Relaxed surfaces of PbTeTi6 (Pm-3)

Miller indices refer to the conventional cell with roughly a = 5.2 Å. A slab's termination, or an adsorbate's site, needn't be the most stable one. Unless it was free, the lattice is the bulk crystal's, which may come from another functional.

A (111) slab (8 Pb, 8 Te and 48 Ti atoms, net moment 10.4 μB), relaxed in r2SCAN+rVV10:
64
Lattice="7.41 0 0 0 12.8346 0 0 0 26.8005" pbc="T T F"
Te 0.008 12.821 7.588
Ti 4.42 0.605 8.293
Ti 2.052 2.27 8.281
Ti 4.713 3.467 8.347
Ti 0.627 7.083 8.337
Ti 5.778 8.763 8.341
Ti 0.952 9.946 8.296
Pb 0.032 4.279 8.674
Pb 3.691 10.698 8.716
Ti 1.947 0.05 9.681
Ti 6.389 1.652 9.67
Ti 2.793 4.672 9.706
Ti 5.667 6.483 9.706
Ti 2.663 8.094 9.715
Ti 6.475 11.131 9.691
Te 3.707 2.115 10.548
Te 7.407 8.583 10.558
Ti 5.54 4.242 11.029
Ti 0.915 5.939 11.02
Ti 0.962 2.689 11.076
Ti 4.66 9.083 11.052
Ti 1.849 10.669 11.095
Ti 4.601 12.306 11.098
Pb 7.408 0.004 11.874
Pb 3.708 6.413 11.894
Ti 2.764 0.486 12.696
Ti 5.601 2.151 12.679
Ti 2.747 3.776 12.673
Ti 6.47 6.912 12.662
Ti 1.902 8.56 12.675
Ti 6.448 10.204 12.682
Te 7.408 4.286 13.386
Te 3.707 10.687 13.415
Ti 0.941 1.653 14.105
Ti 4.667 4.77 14.119
Ti 1.803 6.414 14.125
Ti 4.645 8.062 14.138
Ti 0.958 11.197 14.127
Ti 5.514 12.823 14.121
Pb 3.707 2.135 14.926
Pb 7.407 8.561 14.906
Ti 6.514 2.668 15.703
Ti 1.856 4.305 15.706
Ti 6.455 5.891 15.749
Ti 2.743 12.285 15.725
Ti 2.79 9.034 15.781
Ti 5.575 10.731 15.772
Te 3.708 6.391 16.243
Te 7.408 0.024 16.253
Ti 4.726 0.487 17.131
Ti 1.758 2.09 17.119
Ti 4.64 3.843 17.11
Ti 1.042 6.88 17.085
Ti 5.448 8.49 17.094
Ti 0.912 10.301 17.094
Pb 0.014 4.275 18.085
Pb 3.673 10.695 18.127
Ti 6.695 1.534 18.507
Ti 2.753 5.028 18.504
Ti 5.337 6.211 18.46
Ti 3.078 7.891 18.463
Ti 6.402 11.507 18.453
Ti 1.653 12.704 18.52
Te 3.697 2.153 19.212

A (111) slab (4 Pb, 4 Te and 24 Ti atoms, net moment 5.9 μB), relaxed in r2SCAN+rVV10 with the first 12 atoms held:
32
Lattice="7.41 0 0 3.705 6.4173 0 0 0 26.0491" pbc="T T F"
Pb 3.705 2.139 11.136
Ti 5.558 0.007 11.897
Ti 0.932 1.601 11.897
Ti 4.625 4.81 11.897
Te 7.41 4.278 12.649
Ti 2.773 0.538 13.4
Ti 5.558 2.132 13.4
Ti 2.785 3.747 13.4
Pb 0 0 14.161
Ti 8.33 2.67 14.923
Ti 5.558 4.285 14.923
Ti 8.342 5.879 14.923
Ti 6.775 1.502 7.571
Ti 10.132 5.116 7.571
Ti 5.324 6.216 7.571
Pb 7.41 4.278 7.879
Ti 4.736 0.483 8.935
Ti 1.755 2.075 8.935
Ti 4.624 3.86 8.935
Te 0 0 9.782
Ti 6.505 2.639 10.271
Ti 9.282 4.314 10.271
Ti 6.443 5.882 10.271
Te 3.705 2.139 15.529
Ti 1.954 0.061 16.373
Ti 6.38 1.662 16.373
Ti 2.781 4.694 16.373
Pb 7.41 4.278 17.29
Ti 4.472 0.567 17.736
Ti 1.96 2.261 17.736
Ti 4.683 3.589 17.736
Te 0 0 18.468

A (100) slab (4 Pb, 4 Te and 24 Ti atoms, net moment 4.6 μB), relaxed in r2SCAN+rVV10:
32
Lattice="5.2397 0 0 0 10.4794 0 0 0 25.1794" pbc="T T F"
Te 2.62 2.484 7.401
Ti 1.315 10.414 7.726
Ti 3.925 10.414 7.726
Ti 0 2.382 8.557
Ti 0 8.067 8.582
Pb 0 5.241 9.553
Ti 2.62 1.316 10.022
Ti 2.62 3.95 9.998
Ti 2.62 6.632 9.992
Ti 2.62 9.157 10.02
Pb 0 0.024 10.27
Ti 0 2.795 11.199
Ti 0 7.753 11.226
Ti 1.308 5.274 12.337
Ti 3.932 5.274 12.337
Te 2.62 2.647 12.572
Te 2.62 7.887 12.607
Ti 1.308 0.035 12.843
Ti 3.932 0.035 12.843
Ti 0 2.513 13.953
Ti 0 8.034 13.98
Pb 0 5.264 14.909
Ti 2.62 1.392 15.188
Ti 2.62 3.918 15.16
Ti 2.62 6.555 15.158
Ti 2.62 9.189 15.181
Pb 0 0.001 15.626
Ti 0 2.827 16.598
Ti 0 7.622 16.622
Ti 1.315 5.174 17.453
Ti 3.925 5.174 17.453
Te 2.62 7.724 17.778

A (211) slab (5 Pb, 5 Te and 30 Ti atoms, net moment 11.7 μB), relaxed in r2SCAN+rVV10:
40
Lattice="7.41 0 0 0 9.0754 0 0 0 24.3328" pbc="T T F"
Ti 2.629 4.002 7.613
Ti 4.848 8.378 7.583
Pb 7.333 2.907 7.692
Ti 1.957 0.674 7.84
Ti 5.38 5.097 7.926
Te 0.146 7.443 7.919
Ti 2.975 6.742 8.499
Ti 4.561 2.34 8.557
Ti 6.487 0.746 9.518
Ti 0.985 5.177 9.52
Ti 1.825 2.279 9.899
Ti 5.566 6.785 9.944
Pb 3.695 0.011 10.093
Te 3.684 4.521 10.157
Ti 6.445 3.766 10.495
Ti 0.933 8.337 10.57
Ti 4.655 2.258 11.636
Ti 2.762 6.8 11.6
Ti 5.579 8.317 12.138
Te 0 1.513 12.166
Ti 1.831 3.783 12.195
Pb 0 6.05 12.166
Ti 2.755 0.768 12.697
Ti 4.648 5.301 12.733
Ti 6.477 3.763 13.762
Ti 0.965 8.335 13.837
Pb 3.716 3.014 14.24
Te 3.726 7.58 14.176
Ti 5.585 0.746 14.434
Ti 1.844 5.316 14.389
Ti 0.923 2.279 14.815
Ti 6.425 6.924 14.813
Ti 2.849 0.685 15.776
Ti 4.435 5.358 15.834
Te 7.264 4.657 16.414
Ti 2.031 7.003 16.407
Ti 5.453 2.352 16.493
Pb 0.077 0.118 16.641
Ti 2.562 3.723 16.75
Ti 4.781 8.099 16.719

A (201) slab (10 Pb, 10 Te and 60 Ti atoms, net moment 40.7 μB), relaxed in r2SCAN+rVV10:
80
Lattice="5.2397 0 0 0 23.4326 0 0 0 26.4163" pbc="T T F"
Te 2.62 1.413 7.408
Pb 0 9.506 8.194
Pb 0 21.214 8.205
Ti 2.62 8.053 8.256
Ti 2.62 19.715 8.251
Ti 0 0.89 8.433
Ti 0 12.633 8.451
Ti 0 6.593 8.615
Ti 0 18.303 8.625
Ti 1.305 3.632 8.718
Ti 3.935 3.632 8.718
Ti 1.295 15.272 8.731
Ti 3.945 15.272 8.731
Ti 2.62 22.338 9.05
Ti 2.62 10.599 9.092
Te 2.62 5.857 9.934
Te 2.62 17.527 9.923
Ti 2.62 12.964 10.221
Ti 2.62 1.221 10.293
Ti 0 11.199 10.677
Ti 0 22.899 10.667
Ti 1.298 8.269 10.799
Ti 3.941 8.269 10.799
Ti 1.299 19.955 10.769
Ti 3.941 19.955 10.769
Pb 0 2.37 10.947
Ti 0 5.27 10.888
Ti 0 16.969 10.902
Pb 0 14.073 10.989
Ti 2.62 3.51 11.529
Ti 2.62 15.208 11.547
Te 2.62 10.614 11.965
Te 2.62 22.3 11.956
Ti 2.62 5.822 12.772
Ti 2.62 17.541 12.767
Ti 0 9.96 13.09
Ti 0 21.673 13.074
Ti 1.328 1.162 13.196
Ti 3.911 1.162 13.196
Pb 0 7.03 13.208
Ti 1.328 12.898 13.22
Ti 3.911 12.898 13.22
Pb 0 18.746 13.208
Ti 0 4.099 13.326
Ti 0 15.819 13.342
Ti 2.62 8.237 13.645
Ti 2.62 19.951 13.65
Te 2.62 3.445 14.452
Te 2.62 15.192 14.46
Ti 2.62 10.549 14.888
Ti 2.62 22.284 14.87
Pb 0 23.419 15.427
Ti 0 8.79 15.529
Pb 0 11.69 15.469
Ti 0 20.523 15.515
Ti 1.298 5.79 15.617
Ti 3.941 5.79 15.617
Ti 1.299 17.537 15.647
Ti 3.941 17.537 15.647
Ti 0 2.861 15.739
Ti 0 14.593 15.75
Ti 2.62 12.838 16.123
Ti 2.62 1.096 16.195
Te 2.62 8.202 16.482
Te 2.62 19.965 16.493
Ti 2.62 3.46 17.324
Ti 2.62 15.154 17.366
Ti 1.305 10.427 17.699
Ti 3.935 10.427 17.699
Ti 1.295 22.22 17.686
Ti 3.945 22.22 17.686
Ti 0 7.466 17.801
Ti 0 19.189 17.791
Ti 0 1.426 17.965
Ti 0 13.17 17.983
Pb 0 4.553 18.222
Ti 2.62 6.006 18.161
Pb 0 16.278 18.211
Ti 2.62 17.777 18.166
Te 2.62 12.646 19.008

A (110) slab (3 Pb, 3 Te and 18 Ti atoms, net moment 13.4 μB), relaxed in r2SCAN+rVV10 with the first 8 atoms held:
24
Lattice="5.2397 0 0 0 7.41 0 0 0 24.8947" pbc="T T F"
Pb 0 0 11.055
Te 2.62 3.705 11.055
Ti 2.62 0.92 11.975
Ti 0 2.773 11.987
Ti 1.302 5.558 12.908
Ti 3.938 5.558 12.908
Ti 0 0.932 13.828
Ti 2.62 2.785 13.84
Pb 0 3.681 7.33
Te 2.62 7.388 7.487
Ti 0 6.518 8.214
Ti 2.62 4.522 8.26
Ti 1.312 1.899 9.239
Ti 3.927 1.899 9.239
Ti 0 4.669 10.084
Ti 2.62 6.424 10.154
Pb 0 3.739 14.722
Te 2.62 7.406 14.673
Ti 2.62 4.704 15.768
Ti 0 6.497 15.788
Ti 1.324 1.815 16.454
Ti 3.916 1.815 16.454
Ti 0 4.556 17.513
Ti 2.62 6.686 17.453

A (221) slab (12 Pb, 12 Te and 72 Ti atoms, net moment 28.5 μB), relaxed in r2SCAN+rVV10:
96
Lattice="11.7163 0 0 -4.6865 14.0596 0 0 0 25.1905" pbc="T T F"
Pb -4.637 13.943 7.292
Ti 6.697 6.767 7.631
Ti 4.203 13.768 7.589
Ti 5.667 4.117 8.082
Ti 3.352 11.06 8.05
Ti 10.576 2.524 8.204
Ti 3.833 6.232 8.296
Ti 8.162 9.738 8.257
Te -1.099 11.341 8.348
Ti 1.447 13.251 8.314
Te 1.214 4.299 8.35
Ti 8.139 4.743 8.834
Ti 5.793 11.775 8.814
Pb 2.256 8.559 8.935
Pb 4.612 1.558 8.975
Ti 1.711 1.383 9.101
Ti -0.686 8.371 9.115
Ti 5.305 8.499 9.136
Ti 7.637 1.479 9.161
Ti -1.195 5.506 9.647
Ti -3.501 12.534 9.61
Ti 10.573 0.577 9.946
Ti 8.259 7.659 9.93
Ti 3.599 4.197 9.983
Ti 1.274 11.193 9.97
Te 3.554 12.903 10.148
Te 5.897 5.901 10.18
Ti 1.124 6.292 10.455
Ti -1.175 13.319 10.479
Ti 6.406 3.151 10.75
Ti 4.044 10.152 10.733
Ti 0.638 3.037 10.85
Ti -1.752 10.024 10.818
Pb 9.401 3.098 10.861
Pb 7.019 10.141 10.894
Ti 5.844 0.001 11.243
Ti 3.501 7.037 11.21
Ti 1.137 9.124 11.635
Ti 3.49 2.144 11.704
Te 1.184 0.363 11.769
Ti 8.271 5.654 11.756
Te -1.16 7.384 11.823
Ti 5.895 12.692 11.755
Ti 8.182 0.815 12.193
Ti 5.808 7.846 12.217
Ti -2.887 11.727 12.545
Ti -0.572 4.69 12.551
Pb 2.328 4.717 12.607
Ti 5.23 4.676 12.646
Pb 0.015 11.686 12.583
Ti 2.915 11.712 12.64
Ti 10.564 1.528 12.998
Ti 8.251 8.557 12.974
Te 5.846 1.98 13.421
Ti 8.165 3.711 13.436
Te 3.503 9.019 13.367
Ti 5.789 10.749 13.435
Ti 3.54 0.199 13.486
Ti 1.206 7.279 13.556
Ti 1.186 2.342 13.948
Ti -1.157 9.365 13.98
Pb 7.041 6.262 14.296
Pb 4.659 13.305 14.329
Ti 1.705 13.366 14.341
Ti 4.095 6.379 14.372
Ti -4.063 13.252 14.441
Ti -1.701 6.251 14.457
Ti 3.518 3.083 14.711
Ti 1.219 10.11 14.735
Te 10.506 3.5 15.042
Te 8.163 10.502 15.011
Ti 8.173 1.767 15.245
Ti 1.07 5.21 15.22
Ti -1.255 12.206 15.208
Ti 5.801 8.744 15.26
Ti 3.538 10.897 15.544
Ti 5.844 3.869 15.581
Ti 11.109 0.864 16.029
Ti 5.319 0.961 16.089
Ti 8.754 7.904 16.054
Ti 3.029 8.032 16.076
Pb 2.418 0.785 16.216
Pb 0.088 7.844 16.255
Ti 8.266 4.627 16.377
Ti 5.921 11.66 16.357
Te 3.443 5.062 16.842
Te 1.129 12.104 16.84
Ti 0.896 3.152 16.876
Ti 5.898 6.665 16.934
Ti -1.49 10.171 16.894
Ti 3.483 13.879 16.987
Ti -1.009 5.343 17.14
Ti -3.324 12.286 17.109
Ti 9.856 2.635 17.601
Ti 7.363 9.636 17.56
Pb 6.981 2.46 17.898

A (210) slab (10 Pb, 10 Te and 60 Ti atoms, net moment 41.9 μB), relaxed in r2SCAN+rVV10:
80
Lattice="5.2397 0 0 0 23.4326 0 0 0 26.4163" pbc="T T F"
Pb 0 23.342 7.238
Ti 0 4.819 8.229
Ti 0 16.483 8.235
Ti 2.62 0.308 8.492
Te 2.62 3.486 8.469
Ti 2.62 6.466 8.538
Ti 2.62 12.038 8.546
Te 2.62 15.193 8.452
Ti 2.62 18.142 8.534
Ti 1.375 9.499 8.75
Ti 3.865 9.499 8.75
Ti 1.338 21.175 8.675
Ti 3.902 21.175 8.675
Ti 0 2.265 9.008
Ti 0 13.966 9.074
Pb 0 7.143 9.744
Pb 0 18.826 9.73
Ti 0 11.663 10.196
Ti 0 23.409 10.231
Ti 2.62 1.706 10.741
Ti 2.62 13.408 10.776
Ti 1.313 4.712 10.864
Ti 3.927 4.712 10.864
Ti 2.62 7.612 10.878
Ti 1.311 16.406 10.884
Ti 3.929 16.406 10.884
Ti 2.62 19.285 10.871
Te 2.62 10.531 11.038
Te 2.62 22.231 10.956
Ti 0 9.422 11.549
Ti 0 21.113 11.522
Pb 0 2.326 11.95
Pb 0 14.02 11.987
Ti 0 7.061 12.688
Ti 0 18.777 12.667
Ti 2.62 2.948 13.118
Ti 2.62 14.672 13.146
Ti 1.298 0.004 13.176
Ti 3.942 0.004 13.176
Te 2.62 5.858 13.208
Ti 1.298 11.712 13.24
Ti 3.942 11.712 13.24
Te 2.62 17.574 13.208
Ti 2.62 8.768 13.299
Ti 2.62 20.477 13.27
Ti 0 4.656 13.728
Ti 0 16.372 13.75
Pb 0 21.129 14.429
Pb 0 9.39 14.466
Ti 0 2.294 14.868
Ti 0 14.036 14.894
Te 2.62 1.185 15.378
Ti 2.62 4.104 15.539
Te 2.62 12.918 15.46
Ti 2.62 15.863 15.545
Ti 1.311 18.743 15.532
Ti 3.929 18.743 15.532
Ti 1.313 7.004 15.552
Ti 3.927 7.004 15.552
Ti 2.62 21.741 15.641
Ti 2.62 10.01 15.675
Ti 0 0.053 16.221
Ti 0 11.74 16.185
Pb 0 4.574 16.672
Pb 0 16.323 16.687
Ti 0 21.183 17.342
Ti 0 9.451 17.408
Ti 1.375 2.218 17.666
Ti 3.865 2.218 17.666
Ti 1.338 13.974 17.741
Ti 3.902 13.974 17.741
Ti 2.62 5.25 17.878
Te 2.62 8.231 17.947
Ti 2.62 11.408 17.924
Ti 2.62 17.007 17.882
Ti 2.62 23.111 17.87
Te 2.62 19.956 17.964
Ti 0 6.897 18.188
Ti 0 18.666 18.182
Pb 0 11.806 19.178

A (312) slab (8 Pb, 8 Te and 48 Ti atoms, net moment 33.1 μB), relaxed in r2SCAN+rVV10 with the first 24 atoms held:
64
Lattice="9.0754 0 0 -3.0251 11.319 0 0 0 25.5551" pbc="T T F"
Ti 3.786 2.217 11.203
Ti -0.761 10.711 11.199
Ti 8.314 0.399 11.56
Ti 6.811 6.069 11.551
Te 1.513 8.894 11.556
Pb 6.05 8.894 11.556
Ti 2.264 4.251 11.908
Ti 3.786 7.076 11.912
Ti -0.761 3.435 12.599
Ti 0.761 6.259 12.604
Te 1.513 1.617 12.956
Pb 6.05 1.617 12.956
Ti 5.289 4.442 12.96
Ti 3.786 10.111 12.951
Ti -0.761 8.294 13.308
Ti 0.761 11.118 13.313
Ti 5.289 7.477 13.999
Ti -2.264 10.302 14.004
Ti 3.786 2.835 14.352
Te -1.513 5.66 14.356
Pb 3.025 5.66 14.356
Ti 2.264 8.484 14.361
Ti 8.314 1.017 14.709
Ti 0.761 3.842 14.713
Pb 2.963 8.2 7.22
Te -1.556 7.943 7.474
Ti 3.917 5.532 7.601
Ti 0.734 6.174 7.69
Ti 2.463 11.034 7.66
Ti -0.72 3.37 7.893
Ti 5.177 2.755 8.341
Ti 6.765 5.331 8.534
Pb 2.922 0.827 8.553
Ti 2.376 3.752 8.828
Ti 0.77 9.335 8.809
Te 7.674 0.811 8.874
Ti -2.263 10.202 9.072
Ti 5.189 7.418 9.153
Ti 2.287 6.688 9.733
Ti 3.725 9.512 9.806
Ti 0.823 2.052 10.155
Pb 0.019 4.868 10.204
Ti -0.735 7.681 10.195
Te 4.537 4.881 10.276
Ti 5.269 0.225 10.471
Ti 6.766 3.054 10.461
Ti 6.869 3.028 15.44
Ti 5.253 0.191 15.454
Ti 2.205 1.155 15.727
Pb -0.06 9.658 15.666
Te 4.545 9.68 15.664
Ti 0.74 6.78 15.821
Ti 5.309 5.138 16.027
Ti 6.856 7.734 16.252
Ti 3.799 7.104 16.777
Ti 2.273 4.436 16.878
Te 4.54 2.549 17.109
Ti -0.871 5.153 17.052
Ti -2.342 10.747 17.147
Pb 0.116 2.39 17.32
Ti 2.263 9.231 17.288
Ti 6.844 0.64 17.394
Ti 0.619 11.227 17.923
Ti -0.204 8.161 18.114

A (321) slab (8 Pb, 8 Te and 48 Ti atoms, net moment 24.5 μB), relaxed in r2SCAN+rVV10 with the first 24 atoms held:
64
Lattice="9.0754 0 0 3.0251 11.319 0 0 0 25.564" pbc="T T F"
Ti 8.314 5.047 11.208
Ti 6.811 7.882 11.212
Ti 2.264 1.218 11.56
Ti 3.786 6.867 11.551
Te 4.538 9.702 11.556
Pb 9.075 9.702 11.556
Ti 8.314 0.203 11.899
Ti 6.811 3.038 11.903
Ti 5.289 1.004 12.608
Ti 3.786 3.839 12.613
Ti 0.761 2.825 12.951
Te 1.513 5.66 12.956
Pb 6.05 5.66 12.956
Ti 11.339 8.494 12.96
Ti 8.314 7.48 13.299
Ti 6.811 10.315 13.304
Ti 5.289 8.281 14.008
Ti 3.786 11.116 14.013
Pb 3.025 1.617 14.356
Te 7.563 1.617 14.356
Ti 8.314 4.452 14.361
Ti 9.837 10.101 14.352
Ti 5.289 3.437 14.7
Ti 3.786 6.272 14.704
Pb 5.993 10.588 7.26
Te 10.501 10.425 7.438
Ti 8.359 1.817 7.482
Ti 9.88 7.578 7.698
Ti 5.197 1.144 7.8
Ti 4.039 3.847 7.965
Ti 9.791 4.653 8.387
Ti 2.421 1.821 8.535
Pb 3.163 6.49 8.64
Ti 6.764 3.443 8.781
Te 7.474 6.434 8.784
Ti 8.209 9.287 8.779
Ti 5.196 8.503 9.081
Ti 3.807 11.095 9.16
Ti 6.748 0.624 9.803
Ti 11.355 9.062 9.872
Ti 6.79 10.915 10.148
Pb 9.103 2.427 10.186
Ti 5.269 5.172 10.191
Te 4.539 2.409 10.279
Ti 2.335 4.248 10.407
Ti 9.837 7.046 10.467
Ti 2.275 4.304 15.421
Ti 9.801 7.08 15.477
Te 7.557 8.933 15.607
Ti 6.84 6.168 15.737
Pb 3.053 8.939 15.786
Ti 5.318 0.462 15.909
Ti 0.693 2.244 15.964
Ti 5.384 10.777 16.153
Ti 8.253 0.314 16.742
Ti 6.869 2.928 16.747
Ti 3.63 2.165 17.079
Te 4.639 4.964 17.15
Ti 5.379 7.982 17.148
Pb 9.08 4.76 17.287
Ti 9.751 9.401 17.279
Ti 2.249 6.675 17.476
Ti 8.063 7.424 17.899
Ti 7.222 10.26 18.057
